Relaxed surfaces of RhBi2 (P31m)

Miller indices refer to the conventional cell with roughly a = 6.7 Å, c = 6.1 Å. A slab's termination, or an adsorbate's site, needn't be the most stable one. Unless it was free, the lattice is the bulk crystal's, which may come from another functional.

A (0001) slab with O added as an adsorbate (12 Bi, 1 O and 6 Rh atoms), relaxed in RPBE with the first 10 atoms held:
19
Lattice="6.6643 0 0 -3.3322 5.7715 0 0 0 24.2076" pbc="T T F"
Bi 0 0 5.934
Bi 3.332 1.924 6.85
Bi 0 3.848 6.85
Rh 1.69 0 8.05
Rh -0.845 1.463 8.05
Rh 2.487 4.308 8.05
Bi 4.088 0 9.652
Bi 1.288 2.231 9.652
Bi -2.044 3.54 9.652
Bi 0 0 12.056
Bi 3.276 1.839 13.043
Bi -0.04 3.752 13.038
Rh 2.476 4.285 14.082
Rh 5.791 1.417 14.249
Rh -1.664 5.719 14.244
Bi 4.467 3.488 15.829
Bi 0.788 5.605 15.829
O 1.967 3.412 16.152
Bi 0.873 1.503 16.314

A (0001) slab with O added as an adsorbate (12 Bi, 1 O and 6 Rh atoms), relaxed in RPBE with the first 10 atoms held:
19
Lattice="6.6643 0 0 -3.3322 5.7715 0 0 0 24.2076" pbc="T T F"
Bi 0 0 5.934
Bi 3.332 1.924 6.85
Bi 0 3.848 6.85
Rh 1.69 0 8.05
Rh -0.845 1.463 8.05
Rh 2.487 4.308 8.05
Bi 4.088 0 9.652
Bi 1.288 2.231 9.652
Bi -2.044 3.54 9.652
Bi 0 0 12.056
Bi 3.332 1.924 12.979
Bi 0 3.848 12.997
Rh -0.782 1.475 14.234
Rh 2.446 4.357 14.234
Rh -1.664 5.711 14.234
Bi 1.294 2.318 15.848
Bi -1.972 3.492 15.848
Bi 0.678 5.733 15.848
O 0 3.848 17.008

A (0001) slab (12 Bi and 6 Rh atoms), relaxed in RPBE with the first 10 atoms held:
18
Lattice="6.6643 0 0 -3.3322 5.7715 0 0 0 24.2076" pbc="T T F"
Bi 0 0 5.934
Bi 3.332 1.924 6.85
Bi 0 3.848 6.85
Rh 1.69 0 8.05
Rh -0.845 1.463 8.05
Rh 2.487 4.308 8.05
Bi 4.088 0 9.652
Bi 1.288 2.231 9.652
Bi -2.044 3.54 9.652
Bi 0 0 12.056
Bi 3.33 1.919 12.997
Bi -0.003 3.844 12.997
Rh 5.825 1.447 14.209
Rh 2.493 4.318 14.205
Rh -1.659 5.768 14.209
Bi 1.288 2.23 15.782
Bi 4.618 3.534 15.781
Bi 0.751 5.766 15.781

A (0001) slab with OH added as an adsorbate (12 Bi, 1 H, 1 O and 6 Rh atoms), relaxed in RPBE with the first 12 atoms held:
20
Lattice="6.6643 0 0 -3.3322 5.7715 0 0 0 24.2076" pbc="T T F"
Bi 4.09 0 5.982
Bi 1.287 2.229 5.982
Bi -2.045 3.542 5.982
Rh 1.69 0 7.546
Rh -0.845 1.464 7.546
Rh 2.487 4.308 7.546
Bi 3.332 1.924 8.815
Bi 0 3.848 8.815
Bi 0 0 9.652
Bi 4.088 0 12.056
Bi 1.288 2.231 12.056
Bi -2.044 3.54 12.056
Rh -0.835 1.461 13.705
Rh 2.478 4.32 13.722
Rh -1.644 5.753 13.721
Bi 3.365 1.917 14.887
Bi -0.001 3.838 14.871
Bi 6.656 0.011 15.83
O 3.813 1.892 17.049
H 2.994 1.898 17.575
